Relaxed structures: P4/mbm Ta3B2(110) on Pnnm In4Te3(010)

4 cells of Ta3B2(110) on 2 of In4Te3(010), with [1-10] along [001]; the film is strained by +2.0% and −2.2% in the plane and +0.1% along its normal. The learned potential PET-MAD placed the film on the substrate, for up to three pairs of terminations. DFT then relaxed up to 6 Å on each side of the interface, with the rest of the substrate held and the rest of the film rigid, and the same atoms of each slab alone.

The interface (48 B, 48 In, 72 Ta and 36 Te atoms), relaxed in r2SCAN+rVV10:
204
Lattice="8.8999 0 0 0 12.8343 0 0 0 51.84" pbc="T T F"
Te 4.448 8.245 6.622
Te 8.898 8.245 6.622
In 4.447 11.348 7.044
In 8.897 11.348 7.044
In 2.222 8.19 8.381
In 6.672 8.19 8.381
Te 2.225 10.954 9.402
Te 6.675 10.954 9.402
In 2.232 6.761 10.775
In 6.682 6.761 10.775
Te 2.233 1.772 11.173
Te 6.683 1.772 11.173
In 4.448 10.904 11.37
In 8.898 10.904 11.37
Te 0.005 8.155 12.14
Te 4.455 8.155 12.14
In 2.22 4.37 12.295
In 6.67 4.37 12.295
In 0.011 0.576 12.64
In 4.461 0.576 12.64
Te 0 4.62 14.167
Te 4.45 4.62 14.167
Te 2.225 10.923 14.479
Te 6.675 10.923 14.479
In 2.225 7.755 14.551
In 6.675 7.755 14.551
In 0 1.874 15.104
In 4.45 1.874 15.104
In 0 10.96 16.267
In 4.45 10.96 16.267
In 2.225 5.079 16.82
In 6.675 5.079 16.82
Te 2.225 1.911 16.892
Te 6.675 1.911 16.892
Te 0 8.214 17.204
Te 4.45 8.214 17.204
In 0 12.512 18.584
In 4.45 12.512 18.584
In 2.225 8.41 19.074
In 6.675 8.41 19.074
Te 0 4.664 19.241
Te 4.45 4.664 19.241
Te 2.225 11.081 20.019
Te 6.675 11.081 20.019
In 0 1.993 20.186
In 4.45 1.993 20.186
In 2.225 6.095 20.675
In 6.675 6.095 20.675
Te 2.225 1.797 22.056
Te 6.675 1.797 22.056
Te 0 8.328 22.368
Te 4.45 8.328 22.368
In 0 11.496 22.44
In 4.45 11.496 22.44
In 2.225 4.543 22.992
In 6.675 4.543 22.992
In 2.225 8.291 24.156
In 6.675 8.291 24.156
In 0 1.338 24.709
In 4.45 1.338 24.709
Te 0 4.506 24.781
Te 4.45 4.506 24.781
Te 2.225 11.037 25.093
Te 6.675 11.037 25.093
In 6.787 6.957 26.74
In 2.344 7.059 26.683
Te 2.189 1.954 26.856
In 0 10.876 26.904
In 4.456 10.86 26.952
Te 6.743 2.067 27.14
In 1.694 4.598 27.96
Te 0.091 8.37 28.083
In 0.019 0.514 28.213
In 4.448 0.575 28.224
Te 4.531 8.312 28.161
In 7.073 4.612 28.651
In 3.99 2.057 30.526
In 1.304 3.63 30.642
Te 2.515 11.268 30.722
Te 4.349 5.412 30.757
In 0.387 0.518 30.983
Te 6.282 0.038 31.277
In 7.356 3.522 31.391
Te 8.713 6.82 31.431
Ta 3.27 0.245 32.889
Ta 3.314 3.511 32.894
Ta 3.254 6.719 32.937
Ta 3.273 9.818 32.95
Ta 5.511 1.903 33.293
Ta 1.058 1.958 33.296
Ta 0.98 5.058 33.328
Ta 5.543 5.093 33.319
Ta 5.496 8.269 33.349
Ta 1.028 11.468 33.302
Ta 1.019 8.347 33.37
Ta 5.492 11.377 33.373
Ta 7.727 0.253 34.092
Ta 7.718 3.473 34.218
Ta 7.693 6.695 34.188
Ta 7.716 9.879 34.191
B 3.281 1.871 34.628
B 3.266 5.085 34.645
B 3.264 11.48 34.639
B 3.273 8.277 34.699
Ta 1.698 0.263 35.567
Ta 4.848 0.262 35.565
B 6.728 1.847 35.571
B 8.723 1.848 35.571
Ta 1.698 3.473 35.588
Ta 4.846 3.469 35.587
B 6.714 5.079 35.598
B 8.72 5.084 35.599
Ta 1.686 6.678 35.594
Ta 4.843 6.677 35.602
B 6.717 8.286 35.608
B 8.723 8.289 35.6
Ta 1.697 9.898 35.611
Ta 4.841 9.873 35.616
B 6.73 11.495 35.579
B 8.711 11.499 35.568
B 3.277 1.861 36.527
B 3.268 5.076 36.54
B 3.268 11.501 36.539
B 3.263 8.276 36.56
Ta 7.72 0.26 37.141
Ta 7.723 3.462 37.175
Ta 7.717 6.68 37.163
Ta 7.718 9.893 37.172
Ta 1.05 1.865 37.771
Ta 5.495 1.86 37.769
Ta 1.047 5.073 37.777
Ta 5.494 5.07 37.777
Ta 1.047 8.282 37.783
Ta 5.493 8.283 37.787
Ta 1.046 11.497 37.771
Ta 5.494 11.5 37.778
Ta 3.27 0.261 38.417
Ta 3.27 3.469 38.417
Ta 3.27 6.678 38.417
Ta 3.27 9.886 38.417
B 7.72 1.865 39.019
B 7.72 5.073 39.019
B 7.72 8.282 39.019
B 7.72 11.49 39.019
Ta 0.398 0.262 39.968
Ta 6.143 0.26 39.967
B 2.305 1.863 39.968
B 4.236 1.868 39.967
Ta 0.398 3.47 39.968
Ta 6.143 3.468 39.967
B 2.305 5.072 39.968
B 4.236 5.077 39.967
Ta 0.398 6.679 39.968
Ta 6.143 6.677 39.967
B 2.305 8.28 39.968
B 4.236 8.285 39.967
Ta 0.398 9.887 39.968
Ta 6.143 9.886 39.967
B 2.305 11.489 39.968
B 4.236 11.494 39.967
B 7.718 1.866 40.914
B 7.718 5.075 40.914
B 7.718 8.283 40.914
B 7.718 11.492 40.914
Ta 3.27 0.261 41.502
Ta 3.27 3.469 41.502
Ta 3.27 6.678 41.502
Ta 3.27 9.886 41.502
Ta 1.067 1.864 42.154
Ta 5.473 1.864 42.154
Ta 1.067 5.073 42.154
Ta 5.473 5.073 42.154
Ta 1.067 8.281 42.154
Ta 5.473 8.281 42.154
Ta 1.067 11.49 42.154
Ta 5.473 11.49 42.154
Ta 7.719 0.259 42.85
Ta 7.719 3.467 42.85
Ta 7.719 6.676 42.85
Ta 7.719 9.884 42.85
B 3.271 1.864 43.282
B 3.271 5.072 43.282
B 3.271 8.281 43.282
B 3.271 11.489 43.282
B 6.737 1.863 44.183
B 8.706 1.864 44.183
B 6.737 5.072 44.183
B 8.706 5.073 44.183
B 6.737 8.28 44.183
B 8.706 8.282 44.183
B 6.737 11.489 44.183
B 8.706 11.49 44.183
Ta 1.723 0.26 44.382
Ta 4.817 0.259 44.381
Ta 1.723 3.469 44.382
Ta 4.817 3.468 44.381
Ta 1.723 6.677 44.382
Ta 4.817 6.676 44.381
Ta 1.723 9.886 44.382
Ta 4.817 9.885 44.381
B 3.273 1.865 45.007
B 3.273 5.074 45.007
B 3.273 8.282 45.007
B 3.273 11.491 45.007

The strained slab of P4/mbm Ta3B2(110) alone (48 B and 72 Ta atoms), relaxed in r2SCAN+rVV10:
120
Lattice="8.8999 0 0 0 12.8343 0 0 0 25.6" pbc="T T F"
Ta 3.538 0.13 6.774
Ta 3.538 3.339 6.774
Ta 3.538 6.547 6.774
Ta 3.538 9.756 6.774
Ta 1.342 1.734 7.165
Ta 5.735 1.734 7.165
Ta 1.342 4.943 7.165
Ta 5.735 4.943 7.165
Ta 1.342 8.152 7.165
Ta 5.735 8.152 7.165
Ta 1.342 11.36 7.165
Ta 5.735 11.36 7.165
Ta 7.989 0.13 7.951
Ta 7.989 3.339 7.951
Ta 7.989 6.547 7.951
Ta 7.989 9.756 7.951
B 3.538 1.734 8.482
B 3.538 4.943 8.482
B 3.538 8.151 8.482
B 3.538 11.36 8.482
Ta 1.956 0.13 9.414
Ta 5.121 0.13 9.414
B 0.077 1.734 9.395
B 7 1.734 9.395
Ta 1.956 3.338 9.414
Ta 5.121 3.339 9.414
B 0.077 4.943 9.395
B 7 4.943 9.395
Ta 1.956 6.547 9.414
Ta 5.121 6.547 9.414
B 0.077 8.151 9.395
B 7 8.151 9.395
Ta 1.956 9.756 9.414
Ta 5.121 9.756 9.414
B 0.077 11.36 9.395
B 7 11.36 9.395
B 3.538 1.734 10.376
B 3.538 4.943 10.376
B 3.538 8.151 10.376
B 3.538 11.36 10.376
Ta 7.988 0.13 10.967
Ta 7.988 3.339 10.967
Ta 7.988 6.547 10.967
Ta 7.988 9.756 10.967
Ta 1.312 1.734 11.596
Ta 5.765 1.734 11.596
Ta 1.312 4.943 11.596
Ta 5.765 4.943 11.596
Ta 1.312 8.152 11.596
Ta 5.765 8.151 11.596
Ta 1.312 11.36 11.596
Ta 5.765 11.36 11.596
Ta 3.538 0.13 12.236
Ta 3.538 3.339 12.236
Ta 3.538 6.547 12.236
Ta 3.538 9.756 12.236
B 7.989 1.734 12.838
B 7.989 4.943 12.838
B 7.989 8.151 12.838
B 7.989 11.36 12.838
Ta 0.666 0.131 13.786
Ta 6.411 0.129 13.786
B 2.574 1.732 13.786
B 4.504 1.738 13.785
Ta 0.666 3.34 13.786
Ta 6.411 3.338 13.786
B 2.574 4.941 13.786
B 4.504 4.946 13.785
Ta 0.666 6.548 13.786
Ta 6.411 6.546 13.786
B 2.574 8.15 13.786
B 4.504 8.155 13.785
Ta 0.666 9.757 13.786
Ta 6.411 9.755 13.786
B 2.574 11.358 13.786
B 4.504 11.363 13.785
B 7.987 1.735 14.733
B 7.987 4.944 14.733
B 7.987 8.153 14.733
B 7.987 11.361 14.733
Ta 3.538 0.13 15.321
Ta 3.538 3.339 15.321
Ta 3.538 6.547 15.321
Ta 3.538 9.756 15.321
Ta 1.335 1.734 15.973
Ta 5.742 1.733 15.973
Ta 1.335 4.942 15.973
Ta 5.742 4.942 15.973
Ta 1.335 8.151 15.973
Ta 5.742 8.15 15.973
Ta 1.335 11.359 15.973
Ta 5.742 11.359 15.973
Ta 7.988 0.128 16.668
Ta 7.988 3.337 16.668
Ta 7.988 6.545 16.668
Ta 7.988 9.754 16.668
B 3.539 1.733 17.101
B 3.539 4.941 17.101
B 3.539 8.15 17.101
B 3.539 11.359 17.101
B 0.075 1.734 18.002
B 7.005 1.732 18.002
B 0.075 4.942 18.002
B 7.005 4.941 18.002
B 7.005 8.15 18.002
B 0.075 8.151 18.002
B 0.075 11.359 18.002
B 7.005 11.358 18.002
Ta 1.992 0.129 18.201
Ta 5.086 0.129 18.2
Ta 1.992 3.338 18.201
Ta 5.086 3.337 18.2
Ta 1.992 6.547 18.201
Ta 5.086 6.546 18.2
Ta 1.992 9.755 18.201
Ta 5.086 9.754 18.2
B 3.542 1.734 18.826
B 3.542 4.943 18.826
B 3.542 8.152 18.826
B 3.542 11.36 18.826

The interface (48 B, 48 In, 72 Ta and 36 Te atoms), relaxed in r2SCAN+rVV10:
204
Lattice="8.8999 0 0 0 12.8343 0 0 0 53.76" pbc="T T F"
Te 4.448 8.245 7.239
Te 8.898 8.245 7.239
In 4.447 11.348 7.661
In 8.897 11.348 7.661
In 2.222 8.19 8.999
In 6.672 8.19 8.999
Te 2.225 10.954 10.02
Te 6.675 10.954 10.02
In 2.232 6.761 11.392
In 6.682 6.761 11.392
Te 2.233 1.772 11.791
Te 6.683 1.772 11.791
In 4.448 10.904 11.988
In 8.898 10.904 11.988
Te 0.005 8.155 12.758
Te 4.455 8.155 12.758
In 2.22 4.37 12.912
In 6.67 4.37 12.912
In 0.011 0.576 13.258
In 4.461 0.576 13.258
Te 0 4.62 14.785
Te 4.45 4.62 14.785
Te 2.225 10.923 15.097
Te 6.675 10.923 15.097
In 2.225 7.755 15.168
In 6.675 7.755 15.168
In 0 1.874 15.721
In 4.45 1.874 15.721
In 0 10.96 16.885
In 4.45 10.96 16.885
In 2.225 5.079 17.438
In 6.675 5.079 17.438
Te 2.225 1.911 17.51
Te 6.675 1.911 17.51
Te 0 8.214 17.822
Te 4.45 8.214 17.822
In 0 12.512 19.202
In 4.45 12.512 19.202
In 2.225 8.41 19.692
In 6.675 8.41 19.692
Te 0 4.664 19.858
Te 4.45 4.664 19.858
Te 2.225 11.081 20.637
Te 6.675 11.081 20.637
In 0 1.993 20.804
In 4.45 1.993 20.804
In 2.225 6.095 21.293
In 6.675 6.095 21.293
Te 2.225 1.797 22.674
Te 6.675 1.797 22.674
Te 0 8.328 22.985
Te 4.45 8.328 22.985
In 0 11.496 23.058
In 4.45 11.496 23.058
In 2.225 4.543 23.61
In 6.675 4.543 23.61
In 2.225 8.291 24.774
In 6.675 8.291 24.774
In 0 1.338 25.327
In 4.45 1.338 25.327
Te 0 4.506 25.399
Te 4.45 4.506 25.399
Te 2.225 11.037 25.71
Te 6.675 11.037 25.71
In 6.729 6.903 27.257
In 2.08 7.239 27.351
Te 6.642 1.856 27.507
In 4.453 10.662 27.491
In 0.011 11.002 27.62
Te 2.222 1.812 27.687
In 2.571 4.567 28.074
In 4.519 0.29 28.799
In 7.184 4.477 28.788
Te 4.458 8.197 28.761
Te 8.812 8.424 28.776
In 8.715 0.527 29.256
Te 4.531 4.828 30.205
In 4.689 2.071 30.89
In 8.508 2.883 30.934
Te 7.16 11.905 31.507
Te 0.809 6.059 31.632
Te 2.21 0.801 31.985
In 6.239 2.503 33.138
In 4.107 4.506 33.221
Ta 8.555 0.907 33.476
Ta 8.618 4.292 33.533
Ta 8.435 10.729 33.549
Ta 8.571 7.611 33.599
Ta 1.882 2.665 34.252
Ta 1.883 5.914 34.314
Ta 1.746 9.137 34.33
Ta 1.809 12.273 34.315
B 6.324 4.327 34.884
B 6.339 1.03 34.97
B 6.368 7.547 34.993
B 6.364 10.717 35.019
B 0.869 1.082 35.693
B 2.781 1.081 35.743
Ta 4.723 2.667 35.733
Ta 7.894 2.688 35.703
B 0.876 4.284 35.695
Ta 7.887 5.905 35.685
Ta 4.773 5.971 35.68
B 0.865 7.523 35.726
B 2.787 7.535 35.732
Ta 4.789 9.126 35.706
B 2.777 10.709 35.74
Ta 4.771 12.301 35.706
B 2.775 4.286 35.774
Ta 7.866 9.12 35.784
B 0.854 10.702 35.755
Ta 7.876 12.323 35.766
B 6.298 1.099 36.735
B 6.273 4.301 36.69
B 6.311 7.519 36.764
B 6.298 10.722 36.781
Ta 1.827 2.694 37.282
Ta 1.83 5.905 37.284
Ta 1.82 9.113 37.307
Ta 1.819 12.323 37.306
Ta 4.06 1.085 37.895
Ta 8.511 1.1 37.928
Ta 4.064 4.308 37.884
Ta 8.502 4.3 37.906
Ta 4.059 7.521 37.886
Ta 8.51 7.501 37.935
Ta 4.061 10.719 37.887
Ta 8.512 10.724 37.948
Ta 6.278 5.904 38.548
Ta 6.276 2.7 38.558
Ta 6.274 9.115 38.572
Ta 6.271 12.33 38.564
B 1.84 1.096 39.156
B 1.839 4.303 39.151
B 1.843 7.508 39.158
B 1.845 10.721 39.164
B 5.315 1.093 40.102
B 7.245 1.098 40.101
Ta 0.252 2.698 40.101
Ta 3.407 2.7 40.102
B 5.315 4.301 40.102
B 7.245 4.306 40.101
Ta 0.252 5.906 40.101
Ta 3.407 5.908 40.102
B 5.315 7.51 40.102
B 7.245 7.515 40.101
Ta 0.252 9.115 40.101
Ta 3.407 9.117 40.102
B 5.315 10.718 40.102
B 7.245 10.723 40.101
Ta 0.252 12.323 40.101
Ta 3.407 12.325 40.102
B 1.829 1.095 41.051
B 1.829 4.303 41.051
B 1.829 7.512 41.051
B 1.829 10.721 41.051
Ta 6.269 2.699 41.633
Ta 6.269 5.907 41.633
Ta 6.269 9.116 41.633
Ta 6.269 12.324 41.633
Ta 4.061 1.095 42.334
Ta 8.508 1.094 42.256
Ta 4.061 4.303 42.334
Ta 8.508 4.303 42.256
Ta 4.061 7.512 42.334
Ta 8.508 7.511 42.256
Ta 4.061 10.72 42.334
Ta 8.508 10.72 42.256
Ta 1.818 2.698 42.911
Ta 1.818 5.907 42.911
Ta 1.818 9.115 42.911
Ta 1.818 12.324 42.911
B 6.262 1.093 43.441
B 6.262 4.302 43.441
B 6.262 7.511 43.441
B 6.262 10.719 43.441
B 0.827 1.093 44.447
Ta 7.878 2.698 44.418
B 0.827 4.302 44.447
Ta 7.878 5.906 44.418
B 0.827 7.511 44.447
Ta 7.878 9.115 44.418
B 0.827 10.719 44.447
Ta 7.878 12.323 44.418
B 2.798 1.093 44.452
Ta 4.801 2.701 44.545
B 2.798 4.301 44.452
Ta 4.801 5.909 44.545
B 2.798 7.51 44.452
Ta 4.801 9.118 44.545
B 2.798 10.719 44.452
Ta 4.801 12.326 44.545
B 6.375 1.095 45.209
B 6.375 4.304 45.209
B 6.375 7.512 45.209
B 6.375 10.721 45.209
Ta 1.734 2.697 45.858
Ta 1.734 5.905 45.858
Ta 1.734 9.114 45.858
Ta 1.734 12.323 45.858
Ta 8.462 1.085 46.544
Ta 8.462 4.294 46.544
Ta 8.462 7.502 46.544
Ta 8.462 10.711 46.544

The strained slab of P4/mbm Ta3B2(110) alone (48 B and 72 Ta atoms), relaxed in r2SCAN+rVV10:
120
Lattice="8.8999 0 0 0 12.8343 0 0 0 25.92" pbc="T T F"
Ta 8.591 1.128 6.465
Ta 8.591 4.334 6.465
Ta 8.591 7.545 6.465
Ta 8.591 10.751 6.465
Ta 1.737 2.731 7.165
Ta 1.735 5.939 7.165
Ta 1.737 9.148 7.165
Ta 1.735 12.357 7.165
B 6.355 1.127 7.869
B 6.355 4.335 7.869
B 6.355 7.544 7.869
B 6.355 10.753 7.869
Ta 4.796 2.731 8.546
Ta 4.796 5.94 8.546
Ta 4.796 9.148 8.546
Ta 4.796 12.357 8.546
B 0.842 1.127 8.591
B 2.794 1.127 8.559
Ta 7.868 2.731 8.612
B 0.842 4.335 8.591
B 2.794 4.336 8.559
Ta 7.867 5.939 8.611
B 0.842 7.544 8.591
B 2.794 7.544 8.559
Ta 7.868 9.148 8.612
B 0.842 10.752 8.591
B 2.794 10.753 8.559
Ta 7.867 12.357 8.611
B 6.297 1.127 9.635
B 6.297 4.335 9.635
B 6.297 7.544 9.635
B 6.297 10.752 9.635
Ta 1.829 2.731 10.141
Ta 1.829 5.939 10.141
Ta 1.829 9.148 10.141
Ta 1.829 12.357 10.141
Ta 4.062 1.127 10.734
Ta 4.062 4.335 10.734
Ta 4.062 7.544 10.734
Ta 4.062 10.753 10.734
Ta 8.514 1.126 10.794
Ta 8.514 4.335 10.794
Ta 8.514 7.543 10.794
Ta 8.514 10.752 10.794
Ta 6.275 2.731 11.427
Ta 6.275 5.94 11.427
Ta 6.275 9.148 11.427
Ta 6.275 12.357 11.427
B 1.847 1.127 12.013
B 1.847 4.335 12.013
B 1.847 7.544 12.013
B 1.847 10.752 12.013
B 5.318 1.125 12.96
B 7.249 1.13 12.959
Ta 0.256 2.73 12.959
Ta 3.411 2.732 12.96
B 5.318 4.333 12.96
B 7.249 4.338 12.959
Ta 0.256 5.938 12.959
Ta 3.411 5.94 12.96
B 5.318 7.542 12.96
B 7.249 7.547 12.959
Ta 0.256 9.147 12.959
Ta 3.411 9.149 12.96
B 5.318 10.75 12.96
B 7.249 10.755 12.959
Ta 0.256 12.356 12.959
Ta 3.411 12.357 12.96
B 1.833 1.127 13.908
B 1.833 4.336 13.908
B 1.833 7.544 13.908
B 1.833 10.753 13.908
Ta 6.272 2.731 14.491
Ta 6.272 5.939 14.491
Ta 6.272 9.148 14.491
Ta 6.272 12.357 14.491
Ta 8.511 1.126 15.114
Ta 8.511 4.335 15.114
Ta 8.511 7.543 15.114
Ta 8.511 10.752 15.114
Ta 4.064 1.127 15.191
Ta 4.064 4.335 15.191
Ta 4.064 7.544 15.191
Ta 4.064 10.752 15.191
Ta 1.821 2.73 15.769
Ta 1.821 5.939 15.769
Ta 1.821 9.147 15.769
Ta 1.821 12.356 15.769
B 6.265 1.125 16.299
B 6.265 4.334 16.299
B 6.265 7.543 16.299
B 6.265 10.751 16.299
B 0.831 1.125 17.305
B 2.802 1.125 17.31
Ta 7.882 2.73 17.276
B 0.831 4.334 17.305
B 2.802 4.333 17.31
Ta 7.882 5.938 17.276
B 0.831 7.543 17.305
B 2.802 7.542 17.31
Ta 7.882 9.147 17.276
B 0.831 10.751 17.305
B 2.802 10.751 17.31
Ta 7.882 12.355 17.276
Ta 4.805 2.733 17.403
Ta 4.805 5.941 17.403
Ta 4.805 9.15 17.403
Ta 4.805 12.358 17.403
B 6.379 1.127 18.067
B 6.379 4.336 18.067
B 6.379 7.544 18.067
B 6.379 10.753 18.067
Ta 1.737 2.729 18.716
Ta 1.737 5.938 18.716
Ta 1.737 9.146 18.716
Ta 1.737 12.355 18.716
Ta 8.466 1.117 19.401
Ta 8.466 4.326 19.401
Ta 8.466 7.534 19.401
Ta 8.466 10.743 19.401

The interface (48 B, 48 In, 72 Ta and 36 Te atoms), relaxed in r2SCAN+rVV10:
204
Lattice="8.8999 0 0 0 12.8343 0 0 0 53.76" pbc="T T F"
Te 4.448 8.245 7.123
Te 8.898 8.245 7.123
In 4.447 11.348 7.545
In 8.897 11.348 7.545
In 2.222 8.19 8.882
In 6.672 8.19 8.882
Te 2.225 10.954 9.904
Te 6.675 10.954 9.904
In 2.232 6.761 11.276
In 6.682 6.761 11.276
Te 2.233 1.772 11.675
Te 6.683 1.772 11.675
In 4.448 10.904 11.871
In 8.898 10.904 11.871
Te 0.005 8.155 12.642
Te 4.455 8.155 12.642
In 2.22 4.37 12.796
In 6.67 4.37 12.796
In 0.011 0.576 13.142
In 4.461 0.576 13.142
Te 0 4.62 14.669
Te 4.45 4.62 14.669
Te 2.225 10.923 14.98
Te 6.675 10.923 14.98
In 2.225 7.755 15.052
In 6.675 7.755 15.052
In 0 1.874 15.605
In 4.45 1.874 15.605
In 0 10.96 16.769
In 4.45 10.96 16.769
In 2.225 5.079 17.322
In 6.675 5.079 17.322
Te 2.225 1.911 17.394
Te 6.675 1.911 17.394
Te 0 8.214 17.705
Te 4.45 8.214 17.705
In 0 12.512 19.086
In 4.45 12.512 19.086
In 2.225 8.41 19.575
In 6.675 8.41 19.575
Te 0 4.664 19.742
Te 4.45 4.664 19.742
Te 2.225 11.081 20.521
Te 6.675 11.081 20.521
In 0 1.993 20.688
In 4.45 1.993 20.688
In 2.225 6.095 21.177
In 6.675 6.095 21.177
Te 2.225 1.797 22.558
Te 6.675 1.797 22.558
Te 0 8.328 22.869
Te 4.45 8.328 22.869
In 0 11.496 22.941
In 4.45 11.496 22.941
In 2.225 4.543 23.494
In 6.675 4.543 23.494
In 2.225 8.291 24.658
In 6.675 8.291 24.658
In 0 1.338 25.211
In 4.45 1.338 25.211
Te 0 4.506 25.283
Te 4.45 4.506 25.283
Te 2.225 11.037 25.594
Te 6.675 11.037 25.594
In 2.228 6.979 27.138
In 6.672 7.035 27.156
In 0.001 10.769 27.429
In 4.452 10.762 27.428
Te 2.24 1.841 27.611
Te 6.664 1.865 27.597
In 6.862 4.59 28.526
In 2.201 4.556 28.575
Te 0.015 8.248 28.622
Te 4.442 8.232 28.629
In 8.886 0.364 28.838
In 4.461 0.342 28.871
Te 4.52 4.468 30.396
Te 0.049 4.661 30.538
In 8.888 1.883 31.148
In 4.461 1.702 31.3
In 3.267 6.038 32.5
Te 2.136 1.636 32.967
Te 6.767 1.631 33.016
In 8.768 6.465 33.759
B 4.374 4.841 34.562
B 4.366 8.071 34.567
B 4.356 11.227 34.579
B 4.365 1.605 34.654
Ta 5.859 3.244 35.241
Ta 5.921 6.448 35.227
Ta 2.772 6.475 35.195
Ta 2.84 12.807 35.248
Ta 5.882 12.801 35.242
Ta 2.859 3.236 35.261
Ta 2.82 9.669 35.281
Ta 5.887 9.674 35.271
B 7.931 1.63 35.44
B 0.816 4.854 35.412
B 7.903 4.858 35.41
B 0.831 8.047 35.422
B 7.901 8.04 35.421
B 0.851 11.238 35.39
B 7.858 11.234 35.391
B 0.795 1.623 35.462
B 4.336 4.865 36.318
B 4.346 8.046 36.331
B 4.353 1.617 36.378
B 4.356 11.231 36.351
Ta 8.81 3.256 36.815
Ta 8.809 9.652 36.799
Ta 8.807 12.819 36.786
Ta 8.811 6.443 36.921
Ta 2.134 1.621 37.444
Ta 6.582 1.621 37.44
Ta 6.568 4.849 37.449
Ta 6.573 8.043 37.449
Ta 2.145 4.844 37.458
Ta 2.142 8.051 37.467
Ta 2.145 11.24 37.477
Ta 6.569 11.239 37.479
Ta 4.359 0.02 38.115
Ta 4.36 3.232 38.105
Ta 4.356 6.441 38.097
Ta 4.359 9.646 38.119
B 8.806 1.623 38.714
B 8.807 4.833 38.725
B 8.807 8.051 38.727
B 8.806 11.247 38.718
Ta 1.478 0.02 39.649
Ta 7.233 0.021 39.647
Ta 1.481 3.23 39.647
Ta 7.23 3.233 39.643
B 3.378 1.628 39.658
B 5.34 1.627 39.658
B 3.38 4.835 39.66
B 5.336 4.836 39.658
Ta 1.484 6.438 39.657
Ta 7.232 6.438 39.656
B 3.38 8.04 39.668
B 5.337 8.04 39.664
Ta 1.481 9.65 39.661
Ta 7.231 9.645 39.657
B 3.38 11.249 39.666
B 5.337 11.25 39.668
B 8.807 1.626 40.605
B 8.807 4.835 40.605
B 8.807 8.043 40.605
B 8.807 11.252 40.605
Ta 4.357 0.021 41.206
Ta 4.357 3.23 41.206
Ta 4.357 6.438 41.206
Ta 4.357 9.647 41.206
Ta 2.132 1.625 41.841
Ta 6.583 1.625 41.84
Ta 2.132 4.834 41.841
Ta 6.583 4.834 41.84
Ta 2.132 8.043 41.841
Ta 6.583 8.042 41.84
Ta 2.132 11.251 41.841
Ta 6.583 11.251 41.84
Ta 8.807 0.021 42.45
Ta 8.807 3.23 42.45
Ta 8.807 6.438 42.45
Ta 8.807 9.647 42.45
B 4.357 1.624 43.065
B 4.357 4.833 43.065
B 4.357 8.041 43.065
B 4.357 11.25 43.065
Ta 2.776 0.021 44.02
Ta 5.942 0.021 44.019
B 0.891 1.625 44.03
B 7.825 1.625 44.031
Ta 2.776 3.229 44.02
Ta 5.942 3.229 44.019
B 0.891 4.834 44.03
B 7.825 4.834 44.031
Ta 2.776 6.438 44.02
Ta 5.942 6.438 44.019
B 0.891 8.042 44.03
B 7.825 8.042 44.031
Ta 2.776 9.646 44.02
Ta 5.942 9.646 44.019
B 0.891 11.251 44.03
B 7.825 11.251 44.031
B 4.357 1.625 44.954
B 4.357 4.834 44.954
B 4.357 8.042 44.954
B 4.357 11.251 44.954
Ta 8.809 0.02 45.474
Ta 8.809 3.229 45.474
Ta 8.809 6.437 45.474
Ta 8.809 9.646 45.474
Ta 2.14 1.625 46.291
Ta 6.578 1.626 46.29
Ta 2.14 4.833 46.291
Ta 6.578 4.835 46.29
Ta 2.14 8.042 46.291
Ta 6.578 8.043 46.29
Ta 2.14 11.25 46.291
Ta 6.578 11.252 46.29
Ta 4.358 0.023 46.669
Ta 4.358 3.231 46.669
Ta 4.358 6.44 46.669
Ta 4.358 9.649 46.669
